Relaxed structures from a DFT study of In on Si's site next to interstitial Fe in Si (Fd-3m)

They can include metastable forms, forms that only their symmetry keeps from distorting, and reference structures, such as a clean host or a free molecule. Many lattices were held, and may come from another functional. Learned potentials proposed many of the starting structures, and made any amorphous part.

A supercell with the defect (1 Fe, 1 In and 215 Si atoms, net moment 3 μB), relaxed in HSE06:
217
Lattice="16.3327 0 0 0 0 16.3327 0 -16.3327 0" pbc="T T T"
Si 6.129 -15.656 0.676
Si 0.694 -15.639 0.694
Si 3.406 -12.926 0.682
Si 8.832 -12.926 0.665
Si 14.331 -12.899 0.685
Si 0.691 -10.198 0.684
Si 6.122 -10.204 0.682
Si 11.57 -10.209 0.68
Si 3.394 -7.495 0.683
Si 8.847 -7.486 0.683
Si 14.293 -7.489 0.681
Si 0.689 -4.773 0.677
Si 6.095 -4.792 0.681
Si 11.562 -4.762 0.686
Si 14.329 -2.061 0.7
Si 3.405 -2.043 0.681
Si 11.675 -15.509 0.825
Si 8.744 -2.156 0.795
Si 4.768 -14.294 2.039
Si 2.045 -11.566 2.043
Si 7.484 -11.568 2.04
Si 12.93 -11.57 2.042
Si 4.763 -8.846 2.044
Si 10.208 -8.85 2.043
Si 15.652 -8.848 2.044
Si 2.042 -6.129 2.046
Si 7.483 -6.128 2.045
Si 12.928 -6.127 2.039
Si 4.759 -3.408 2.046
Si 2.048 -0.682 2.045
Si 10.174 -14.252 2.08
Si 15.662 -14.283 2.05
Si 10.193 -3.44 2.081
Si 15.671 -3.426 2.065
Si 7.446 -0.701 2.072
Si 12.965 -0.659 2.1
Si 3.406 -15.651 3.407
Si 8.833 -15.668 3.407
Si 14.332 -15.648 3.435
Si 0.688 -12.923 3.41
Si 6.126 -12.931 3.402
Si 11.563 -12.913 3.421
Si 3.405 -10.208 3.405
Si 8.845 -10.208 3.404
Si 14.291 -10.209 3.403
Si 0.678 -7.488 3.405
Si 6.124 -7.488 3.405
Si 11.569 -7.49 3.406
Si 3.4 -4.768 3.405
Si 8.849 -4.795 3.435
Si 14.282 -4.772 3.411
Si 0.688 -2.038 3.411
Si 6.095 -2.043 3.431
Si 11.563 -2.046 3.4
Si 2.045 -14.29 4.767
Si 7.484 -14.293 4.764
Si 12.93 -14.291 4.764
Si 4.765 -11.57 4.763
Si 10.206 -11.556 4.777
Si 15.651 -11.567 4.766
Si 2.043 -8.847 4.764
Si 7.484 -8.849 4.765
Si 12.932 -8.849 4.765
Si 4.764 -6.126 4.764
Si 10.209 -6.145 4.784
Si 15.653 -6.128 4.767
Si 2.042 -3.408 4.767
Si 7.484 -3.406 4.767
Si 12.927 -3.4 4.767
Si 4.747 -0.682 4.783
Si 10.209 -0.681 4.765
Si 15.673 -0.681 4.787
Si 6.123 -15.652 6.128
Si 11.57 -15.653 6.125
Si 0.691 -15.649 6.135
Si 3.405 -12.928 6.125
Si 8.845 -12.929 6.125
Si 14.291 -12.93 6.124
Si 0.682 -10.207 6.125
Si 6.124 -10.209 6.124
Si 11.569 -10.203 6.13
Si 3.403 -7.487 6.125
Si 8.844 -7.496 6.134
Si 14.291 -7.486 6.126
Si 0.678 -4.766 6.127
Si 6.125 -4.767 6.126
Si 11.569 -4.766 6.128
Si 3.394 -2.044 6.133
Si 8.848 -2.044 6.125
Si 14.293 -2.042 6.128
Si 4.763 -14.289 7.486
Si 10.208 -14.29 7.483
Si 15.652 -14.289 7.485
Si 2.043 -11.569 7.486
Si 7.484 -11.567 7.484
Si 12.932 -11.568 7.485
Si 4.764 -8.847 7.485
Si 10.208 -8.847 7.486
Si 15.653 -8.847 7.486
Si 2.042 -6.126 7.485
Si 7.485 -6.126 7.487
Si 12.931 -6.125 7.487
Si 4.763 -3.405 7.485
Si 10.208 -3.404 7.488
Si 15.651 -3.405 7.487
Si 2.043 -0.68 7.486
Si 7.488 -0.68 7.486
Si 12.93 -0.681 7.486
Si 14.293 -15.653 8.844
Si 3.395 -15.65 8.838
Si 8.848 -15.65 8.848
Si 0.678 -12.928 8.844
Si 6.124 -12.928 8.844
Si 11.569 -12.928 8.844
Si 3.403 -10.208 8.846
Si 8.844 -10.199 8.837
Si 14.291 -10.207 8.847
Si 0.681 -7.486 8.846
Si 6.124 -7.486 8.847
Si 11.571 -7.493 8.841
Si 3.405 -4.765 8.846
Si 8.846 -4.765 8.847
Si 14.29 -4.765 8.848
Si 0.691 -2.045 8.836
Si 6.122 -2.042 8.844
Si 11.57 -2.042 8.847
Si 2.042 -14.286 10.202
Si 7.483 -14.288 10.205
Si 12.928 -14.294 10.206
Si 4.764 -11.568 10.206
Si 15.653 -11.566 10.205
Si 10.209 -11.549 10.189
Si 2.042 -8.848 10.207
Si 7.485 -8.845 10.206
Si 12.931 -8.846 10.208
Si 4.766 -6.124 10.208
Si 10.207 -6.139 10.194
Si 15.651 -6.126 10.207
Si 2.045 -3.403 10.206
Si 7.484 -3.401 10.207
Si 12.93 -3.403 10.208
Si 4.747 -0.68 10.189
Si 10.209 -0.681 10.207
Si 15.672 -0.681 10.186
Si 6.095 -15.651 11.54
Si 8.849 -12.899 11.539
Si 14.331 -2.046 11.538
Si 0.689 -15.656 11.559
Si 11.562 -15.647 11.572
Si 3.399 -12.927 11.564
Si 14.282 -12.922 11.562
Si 0.678 -10.206 11.567
Si 6.125 -10.206 11.566
Si 11.569 -10.205 11.568
Si 3.405 -7.486 11.567
Si 8.846 -7.486 11.568
Si 14.29 -7.485 11.568
Si 0.689 -4.771 11.562
Si 6.125 -4.762 11.571
Si 11.562 -4.781 11.552
Si 3.406 -2.043 11.566
Si 8.832 -2.026 11.565
Si 4.758 -14.286 12.924
Si 10.192 -14.253 12.893
Si 15.672 -14.267 12.906
Si 2.042 -11.564 12.925
Si 7.483 -11.565 12.927
Si 12.927 -11.567 12.934
Si 4.764 -8.847 12.927
Si 10.208 -8.845 12.929
Si 15.651 -8.846 12.928
Si 2.046 -6.127 12.93
Si 7.484 -6.126 12.931
Si 12.93 -6.125 12.93
Si 4.769 -3.399 12.934
Si 10.172 -3.441 12.891
Si 15.664 -3.412 12.921
Si 2.048 -0.679 12.926
Si 7.446 -0.659 12.899
Si 12.964 -0.701 12.872
Si 11.674 -2.186 14.148
Si 8.744 -15.54 14.178
Si 3.405 -15.651 14.289
Si 14.331 -15.633 14.272
Si 0.688 -12.921 14.295
Si 6.094 -12.902 14.29
Si 11.563 -12.934 14.287
Si 3.395 -10.2 14.289
Si 8.848 -10.208 14.289
Si 14.293 -10.206 14.291
Si 0.691 -7.497 14.287
Si 6.123 -7.488 14.291
Si 11.57 -7.487 14.291
Si 3.407 -4.767 14.29
Si 8.833 -4.768 14.307
Si 14.332 -4.796 14.286
Si 0.694 -2.055 14.278
Si 6.129 -2.038 14.295
Si 7.446 -14.261 15.631
Si 12.964 -3.462 15.631
Si 2.048 -14.288 15.65
Si 12.965 -14.234 15.673
Si 10.209 -11.569 15.652
Si 4.747 -11.55 15.651
Si 15.672 -11.547 15.652
Si 2.043 -8.847 15.652
Si 7.487 -8.847 15.652
Si 12.93 -8.848 15.652
Si 4.747 -6.144 15.654
Si 10.209 -6.127 15.652
Si 15.673 -6.148 15.652
Si 2.048 -3.407 15.653
Si 7.446 -3.434 15.673
Si 4.764 -0.681 15.651
In 10.149 -0.681 15.653
Fe 12.893 -0.679 15.651
Si 15.703 -0.68 15.653
